Relaxed surfaces of BaSrTa2O6 (Fm-3m)

Miller indices refer to the conventional cell with roughly a = 8.1 Å. A slab's termination, or an adsorbate's site, needn't be the most stable one. Unless it was free, the lattice is the bulk crystal's, which may come from another functional.

A (310) slab with Ba6Ta4O20 beyond the crystal's formula (Ba11O50Sr5Ta14), relaxed in r2SCAN:
80
Lattice="8.1248 0 0 0 12.8464 0 0 0 28.6464" pbc="T T F"
Ba 0 0.64 8.035
O 2.046 2.098 8.707
O 6.079 2.098 8.707
Ba 4.062 3.993 9.168
O 2.013 5.719 9.947
O 6.112 5.719 9.947
O 1.742 12.428 9.872
O 6.383 12.428 9.872
Ta 2.049 1.375 10.419
Ta 6.076 1.375 10.419
Ba 0 7.62 10.395
O 4.062 1.259 10.607
O 0 1.49 10.599
O 1.764 9.631 11.216
O 6.361 9.631 11.216
Ba 4.062 11.336 11.18
O 2.196 3.216 11.325
O 5.928 3.216 11.325
Sr 0 11.586 11.577
Ta 2.041 5.179 11.7
Ta 6.083 5.179 11.7
O 4.062 5.132 11.834
O 0 5.155 11.912
O 2.027 0.636 12.461
O 6.098 0.636 12.461
O 1.953 7.042 12.471
O 6.172 7.042 12.471
Ta 2.029 8.995 12.965
O 4.062 9.05 12.972
Ta 6.096 8.995 12.965
Ba 0 2.614 13.052
Sr 4.062 2.616 13.089
O 0 8.907 13.175
O 2.09 4.494 13.738
O 6.035 4.494 13.738
O 2.049 10.918 13.692
O 6.076 10.918 13.692
O 0 0 14.323
Ta 2.057 0 14.323
O 4.062 0 14.323
Ta 6.068 0 14.323
Sr 0 6.423 14.323
Ba 4.062 6.423 14.323
O 2.09 8.353 14.909
O 6.035 8.353 14.909
O 2.049 1.928 14.955
O 6.076 1.928 14.955
O 0 3.94 15.471
Ba 0 10.233 15.595
Sr 4.062 10.23 15.558
O 4.062 3.797 15.675
Ta 2.029 3.852 15.681
Ta 6.096 3.852 15.681
O 1.953 5.804 16.175
O 6.172 5.804 16.175
O 2.027 12.21 16.186
O 6.098 12.21 16.186
O 0 7.692 16.734
O 4.062 7.714 16.812
Ta 2.041 7.667 16.946
Ta 6.083 7.667 16.946
Sr 0 1.261 17.07
O 2.196 9.631 17.322
O 5.928 9.631 17.322
O 1.764 3.216 17.43
O 6.361 3.216 17.43
Ba 4.062 1.51 17.466
O 0 11.357 18.047
O 4.062 11.588 18.04
Ta 2.049 11.471 18.227
Ta 6.076 11.471 18.227
Ba 0 5.226 18.252
O 2.013 7.128 18.699
O 6.112 7.128 18.699
O 1.742 0.418 18.774
O 6.383 0.418 18.774
Ba 4.062 8.854 19.479
O 2.046 10.748 19.94
O 6.079 10.748 19.94
Ba 0 12.207 20.612

A (310) slab with Ba4O8 beyond the crystal's formula (Ba11O50Sr7Ta14), relaxed in r2SCAN:
82
Lattice="8.1248 0 0 0 12.8464 0 0 0 28.6464" pbc="T T F"
Ba 0 0.324 8.073
O 2.021 1.974 8.676
O 6.103 1.974 8.676
Ba 4.062 3.806 9.094
O 2.251 5.915 10.025
O 5.874 5.915 10.025
O 1.746 12.351 10.056
O 6.379 12.351 10.056
Ba 0 7.638 10.337
Ta 2.032 1.356 10.42
Ta 6.093 1.356 10.42
O 4.062 1.264 10.574
O 0 1.449 10.628
Sr 4.062 7.58 10.651
O 2.186 9.288 11.091
O 5.939 9.288 11.091
O 2.195 3.233 11.239
O 5.93 3.233 11.239
Ba 4.062 11.428 11.259
O 0 5.145 11.749
Ta 2.023 5.145 11.731
Ta 6.102 5.145 11.731
Sr 0 11.697 11.74
O 4.062 5.136 11.942
O 2.056 0.778 12.518
O 6.068 0.778 12.518
O 1.96 6.998 12.561
O 6.165 6.998 12.561
O 0 9.051 12.893
Sr 4.062 2.568 13.046
Ta 2.027 9.007 12.964
Ta 6.097 9.007 12.964
Ba 0 2.588 13.051
O 4.062 8.956 13.115
O 2.046 10.953 13.52
O 6.079 10.953 13.52
O 1.95 4.445 13.724
O 6.174 4.445 13.724
O 0 0 14.323
Ta 2.072 0 14.323
O 4.062 0 14.323
Ta 6.053 0 14.323
Sr 0 6.423 14.323
Ba 4.062 6.423 14.323
O 1.95 8.401 14.922
O 6.174 8.401 14.922
O 2.046 1.894 15.127
O 6.079 1.894 15.127
O 4.062 3.891 15.532
Ba 0 10.259 15.596
Sr 4.062 10.278 15.601
Ta 2.027 3.84 15.683
Ta 6.097 3.84 15.683
O 0 3.796 15.753
O 1.96 5.849 16.086
O 6.165 5.849 16.086
O 2.056 12.068 16.128
O 6.068 12.068 16.128
O 4.062 7.71 16.705
Sr 0 1.15 16.906
O 0 7.701 16.897
Ta 2.023 7.702 16.915
Ta 6.102 7.702 16.915
Ba 4.062 1.419 17.388
O 2.195 9.614 17.408
O 5.93 9.614 17.408
O 2.186 3.558 17.556
O 5.939 3.558 17.556
Sr 4.062 5.266 17.995
O 0 11.398 18.018
O 4.062 11.583 18.073
Ta 2.032 11.49 18.227
Ta 6.093 11.49 18.227
Ba 0 5.209 18.309
O 1.746 0.495 18.591
O 6.379 0.495 18.591
O 2.251 6.931 18.621
O 5.874 6.931 18.621
Ba 4.062 9.04 19.552
O 2.021 10.873 19.971
O 6.103 10.873 19.971
Ba 0 12.523 20.574

A (310) slab with Ba2Sr2O8 beyond the crystal's formula (Ba9O50Sr9Ta14), relaxed in r2SCAN:
82
Lattice="8.1248 0 0 0 12.8464 0 0 0 27.3618" pbc="T T F"
O 2.115 6.168 8.194
O 6.01 6.168 8.194
Ba 0 7.664 8.47
Sr 4.062 7.557 8.717
O 1.969 9.642 9.317
O 6.156 9.642 9.317
O 2.18 3.342 9.476
O 5.945 3.342 9.476
Ta 2.038 5.158 9.775
Ta 6.087 5.158 9.775
Ba 4.062 11.523 9.765
O 0 5.194 9.881
O 4.062 5.355 10.035
Sr 0 11.399 10.019
O 1.869 0.264 10.399
O 6.256 0.264 10.399
Ba 0 2.435 10.665
O 1.921 7.074 10.706
O 6.203 7.074 10.706
Sr 4.062 2.669 10.94
O 4.062 8.925 11.071
Ta 2.032 8.978 11.139
Ta 6.093 8.978 11.139
O 0 9.033 11.229
O 1.99 4.642 11.87
O 6.135 4.642 11.87
O 2.112 10.849 11.869
O 6.013 10.849 11.869
O 4.062 0.078 12.194
Ta 2.03 0.02 12.298
Ta 6.095 0.02 12.298
Sr 0 6.357 12.406
O 0 12.8 12.432
Ba 4.062 6.411 12.504
O 2.011 1.957 12.873
O 6.114 1.957 12.873
O 2.121 8.353 13.133
O 6.003 8.353 13.133
O 0 3.854 13.681
Ta 1.999 3.854 13.681
O 4.062 3.854 13.681
Ta 6.126 3.854 13.681
Ba 0 10.277 13.681
Sr 4.062 10.277 13.681
O 2.121 12.202 14.229
O 6.003 12.202 14.229
O 2.011 5.751 14.489
O 6.114 5.751 14.489
Ba 4.062 1.297 14.858
O 0 7.755 14.93
Sr 0 1.351 14.956
Ta 2.03 7.688 15.064
Ta 6.095 7.688 15.064
O 4.062 7.63 15.168
O 1.99 3.066 15.492
O 6.135 3.066 15.492
O 2.112 9.705 15.493
O 6.013 9.705 15.493
O 0 11.522 16.133
Ta 2.032 11.576 16.223
Ta 6.093 11.576 16.223
O 4.062 11.629 16.291
Sr 4.062 5.039 16.422
O 1.921 0.634 16.656
O 6.203 0.634 16.656
Ba 0 5.273 16.696
O 1.869 7.444 16.963
O 6.256 7.444 16.963
O 4.062 2.353 17.327
Sr 0 9.155 17.342
O 0 2.513 17.481
Ta 2.038 2.549 17.587
Ta 6.087 2.549 17.587
Ba 4.062 9.032 17.596
O 2.18 4.365 17.886
O 5.945 4.365 17.886
O 1.969 10.912 18.045
O 6.156 10.912 18.045
Sr 4.062 0.15 18.645
Ba 0 0.044 18.892
O 2.115 1.54 19.168
O 6.01 1.54 19.168

A (310) slab with Ba4Ta4O18 beyond the crystal's formula (Ba10O54Sr6Ta16), relaxed in r2SCAN:
86
Lattice="8.1248 0 0 0 12.8464 0 0 0 28.6464" pbc="T T F"
O 6.259 6.104 8.046
Ba 7.926 7.972 8.533
O 2.093 3.436 9.283
O 6.031 3.417 9.307
O 6.072 9.638 9.348
O 2.025 9.701 9.291
Ta 6.044 5.255 9.624
Ba 4.045 11.467 9.696
O 0.049 5.283 9.888
O 4.032 5.273 9.937
Ta 2.027 5.114 10.03
Ba 8.069 2.296 10.416
O 1.954 7.131 10.461
O 2.327 0.622 10.579
O 5.818 0.576 10.562
Sr 4.131 2.535 10.627
O 6.185 7.099 10.682
Ta 2.007 9.06 11.002
Ta 6.064 9.044 11.094
O 8.117 8.942 11.207
O 4.042 9.046 11.26
O 1.998 4.602 11.831
O 6.139 4.565 11.804
O 2.087 10.895 11.861
O 6.02 10.884 11.897
Ta 2.043 0.012 12.328
Ta 6.077 12.844 12.326
O 8.123 0.045 12.389
Ba 4.106 6.477 12.396
Sr 8.031 6.462 12.361
O 4.063 12.75 12.566
O 6.104 1.923 13.011
O 2.016 1.931 13.067
O 2.007 8.316 13.063
O 6.091 8.364 13.138
Ta 6.111 3.833 13.582
O 0.012 3.843 13.686
Ta 2.031 3.819 13.728
O 4.062 3.857 13.651
Sr 4.057 10.332 13.711
Ba 8.122 10.306 13.67
O 2.031 5.781 14.323
O 6.094 5.781 14.323
O 2.031 12.204 14.323
O 6.094 12.204 14.323
Sr 0.005 1.229 14.936
Ta 2.032 7.743 14.918
Ba 4.065 1.256 14.976
O 0 7.705 14.995
O 4.05 7.718 14.961
Ta 6.076 7.729 15.064
O 6.096 3.198 15.509
O 2.056 3.246 15.584
O 2.046 9.631 15.579
O 6.083 9.639 15.636
O 0 11.658 16.081
Sr 4.157 5.099 16.285
Ba 8.081 5.085 16.25
Ta 2.019 11.55 16.319
O 4.064 11.517 16.258
Ta 6.11 11.564 16.32
O 6.168 0.678 16.749
O 1.975 0.667 16.786
O 2.064 6.959 16.816
O 6.048 6.997 16.843
O 0.02 2.516 17.387
O 4.07 2.62 17.44
Ta 2.056 2.501 17.645
Ta 6.123 2.518 17.552
O 6.003 4.463 17.965
Sr 8.057 9.027 18.02
O 1.735 10.94 18.067
O 6.369 10.985 18.084
O 2.109 4.431 18.185
Ba 4.118 9.265 18.23
Ta 2.035 6.448 18.616
O 0.031 6.289 18.709
O 4.014 6.279 18.758
Ba 0.017 0.095 18.95
Ta 6.144 6.307 19.023
O 6.115 1.924 19.299
O 6.156 8.144 19.339
O 2.038 1.861 19.355
O 1.969 8.126 19.364
Ba 4.261 3.59 20.113
O 5.929 5.458 20.601

A (310) slab with Sr4O8 beyond the crystal's formula (Ba7O50Sr11Ta14), relaxed in r2SCAN:
82
Lattice="8.1248 0 0 0 12.8464 0 0 0 28.6464" pbc="T T F"
O 2.022 7.537 8.878
O 6.103 7.537 8.878
Sr 0 8.857 9.345
Sr 4.062 8.889 9.433
O 2.137 10.862 9.939
O 5.988 10.862 9.939
O 1.872 4.648 10.088
O 6.252 4.648 10.088
Ta 2.029 6.46 10.423
Ta 6.096 6.46 10.423
O 4.062 6.473 10.548
Ba 0 12.807 10.456
O 0 6.691 10.638
Sr 4.062 12.66 10.686
O 2.2 1.55 11.028
O 5.925 1.55 11.028
Ba 4.062 3.728 11.291
O 2.181 8.342 11.409
O 5.944 8.342 11.409
Sr 0 3.972 11.581
O 0 10.193 11.686
Ta 2.029 10.255 11.791
Ta 6.096 10.255 11.791
O 4.062 10.317 11.891
O 2.051 5.901 12.498
O 6.074 5.901 12.498
O 1.939 12.137 12.478
O 6.186 12.137 12.478
O 0 1.382 12.813
Ta 2.033 1.307 12.935
Ta 6.092 1.307 12.935
O 4.062 1.229 13.072
Sr 4.062 7.612 13.097
Ba 0 7.696 13.15
O 2.059 3.234 13.532
O 6.066 3.234 13.532
O 1.918 9.667 13.797
O 6.207 9.667 13.797
O 0 5.139 14.323
Ta 2.057 5.139 14.323
O 4.062 5.139 14.323
Ta 6.068 5.139 14.323
Sr 0 11.562 14.323
Ba 4.062 11.562 14.323
O 1.918 0.61 14.85
O 6.207 0.61 14.85
O 2.059 7.044 15.115
O 6.066 7.044 15.115
Ba 0 2.581 15.496
Sr 4.062 2.665 15.549
O 4.062 9.048 15.574
Ta 2.033 8.971 15.711
Ta 6.092 8.971 15.711
O 0 8.895 15.833
O 2.051 4.376 16.148
O 6.074 4.376 16.148
O 1.939 10.987 16.168
O 6.186 10.987 16.168
O 4.062 12.807 16.756
Ta 2.029 0.023 16.856
Ta 6.096 0.023 16.856
O 0 0.084 16.961
Sr 0 6.305 17.066
O 2.181 1.936 17.238
O 5.944 1.936 17.238
Ba 4.062 6.549 17.356
O 2.2 8.727 17.618
O 5.925 8.727 17.618
O 0 3.586 18.008
Sr 4.062 10.463 17.96
O 4.062 3.804 18.099
Ta 2.029 3.817 18.223
Ta 6.096 3.817 18.223
Ba 0 10.317 18.19
O 1.872 5.629 18.558
O 6.252 5.629 18.558
O 2.137 12.262 18.707
O 5.988 12.262 18.707
Sr 4.062 1.388 19.213
Sr 0 1.42 19.302
O 2.022 2.74 19.769
O 6.103 2.74 19.769

A (310) slab with Sr6Ta4O20 beyond the crystal's formula (Ba5O50Sr11Ta14), relaxed in r2SCAN:
80
Lattice="8.1248 0 0 0 12.8464 0 0 0 28.6464" pbc="T T F"
O 1.996 7.496 8.895
O 6.129 7.496 8.895
Sr 0 8.884 9.343
Sr 4.062 8.841 9.421
O 2.338 10.711 9.946
O 5.787 10.711 9.946
O 1.861 4.648 10.008
O 6.264 4.648 10.008
Ta 1.998 6.433 10.432
Ta 6.126 6.433 10.432
O 4.062 6.492 10.583
Sr 4.062 12.707 10.649
O 0 6.714 10.667
Sr 0 3.248 10.827
O 2.271 1.755 11.124
O 5.854 1.755 11.124
Ba 4.062 3.812 11.442
O 2.135 8.35 11.433
O 5.989 8.35 11.433
O 0 10.198 11.657
Ta 2.024 10.285 11.743
Ta 6.101 10.285 11.743
O 4.062 10.238 12.008
O 2.048 12.162 12.416
O 6.076 12.162 12.416
O 2.108 5.867 12.505
O 6.017 5.867 12.505
Ta 2.016 1.295 12.929
Ta 6.109 1.295 12.929
O 0 1.384 12.854
Sr 4.062 7.658 13.088
O 4.062 1.215 13.16
Ba 0 7.694 13.154
O 2.072 3.2 13.629
O 6.053 3.2 13.629
O 1.861 9.728 13.796
O 6.263 9.728 13.796
O 0 5.139 14.323
Ta 2.03 5.139 14.323
O 4.062 5.139 14.323
Ta 6.095 5.139 14.323
Sr 0 11.562 14.323
Ba 4.062 11.562 14.323
O 1.861 0.55 14.85
O 6.263 0.55 14.85
O 2.072 7.077 15.017
O 6.053 7.077 15.017
Ba 0 2.583 15.492
O 4.062 9.062 15.487
Sr 4.062 2.62 15.558
Ta 2.016 8.982 15.717
Ta 6.109 8.982 15.717
O 0 8.893 15.792
O 2.108 4.411 16.141
O 6.017 4.411 16.141
O 2.048 10.962 16.23
O 6.076 10.962 16.23
O 4.062 0.039 16.638
Ta 2.024 12.838 16.903
Ta 6.101 12.838 16.903
O 0 0.079 16.99
O 2.135 1.927 17.213
O 5.989 1.927 17.213
Ba 4.062 6.465 17.204
O 2.271 8.522 17.522
O 5.854 8.522 17.522
Sr 0 7.029 17.819
O 0 3.563 17.979
Sr 4.062 10.417 17.997
O 4.062 3.785 18.064
Ta 1.998 3.844 18.214
Ta 6.126 3.844 18.214
O 1.861 5.629 18.639
O 6.264 5.629 18.639
O 2.338 12.413 18.701
O 5.787 12.413 18.701
Sr 4.062 1.437 19.226
Sr 0 1.393 19.303
O 1.996 2.781 19.752
O 6.129 2.781 19.752
